Relaxed crystal structures

LaNb(PO4)2(SO4) (Cc), relaxed in r2SCAN+rVV10:
{"group": "Cc", "cell": {"a": 15.576, "b": 8.944, "c": 9.297, "beta": 124.82}, "sites": [["La", "4a", -0.0064, 0.2489, -0.0092], ["Nb", "4a", 0.2187, 0.2604, 0.6635], ["P", "4a", 0.1434, 0.4777, 0.8591], ["P", "4a", 0.4687, 0.3434, 0.8544], ["S", "4a", 0.2385, 0.0682, 0.3651], ["O", "4a", 0.061, 0.4381, 0.2016], ["O", "4a", 0.0662, 0.2447, 0.5073], ["O", "4a", 0.1044, 0.3596, 0.9224], ["O", "4a", 0.1711, 0.165, 0.2169], ["O", "4a", 0.218, 0.4104, 0.5133], ["O", "4a", 0.2179, 0.4011, 0.816], ["O", "4a", 0.2127, 0.0925, 0.8095], ["O", "4a", 0.2202, 0.0882, 0.5054], ["O", "4a", 0.3479, 0.0931, 0.4346], ["O", "4a", 0.3701, 0.2486, 0.8066], ["O", "4a", 0.4626, 0.5056, 0.4186], ["O", "4a", 0.4724, 0.3501, 0.6975]]}

LaOS (Cmce), relaxed in r2SCAN+rVV10:
{"group": "Cmce", "cell": {"a": 13.199, "b": 5.93, "c": 5.926}, "sites": [["La", "8d", 0.1609, 0, 0], ["O", "8e", 0.25, 0.2444, 0.25], ["S", "8f", 0, 0.1251, 0.6254]]}

LaPS (Pnma), relaxed in r2SCAN+rVV10:
{"group": "Pnma", "cell": {"a": 5.71, "b": 5.615, "c": 17.258}, "sites": [["La", "4c", 0.0173, 0.25, 0.1372], ["La", "4c", 0.4817, 0.25, 0.8504], ["P", "8d", 0.1891, 0.0488, 0.503], ["S", "4c", 0.0156, 0.25, 0.311], ["S", "4c", 0.4862, 0.25, 0.6801]]}

LaP7 (P21/c), relaxed in r2SCAN+rVV10:
{"group": "P2_1/c", "cell": {"a": 7.014, "b": 11.703, "c": 10.292, "beta": 129.56}, "sites": [["La", "4e", 0.1139, 0.1508, 0.2165], ["P", "4e", 0.1623, 0.0116, 0.5075], ["P", "4e", 0.2661, 0.5994, 0.68], ["P", "4e", 0.2862, 0.7192, 0.2486], ["P", "4e", 0.2965, 0.6617, 0.0477], ["P", "4e", 0.3131, 0.0347, 0.9088], ["P", "4e", 0.3152, 0.1892, 0.0286], ["P", "4e", 0.3627, 0.1138, 0.7374]]}
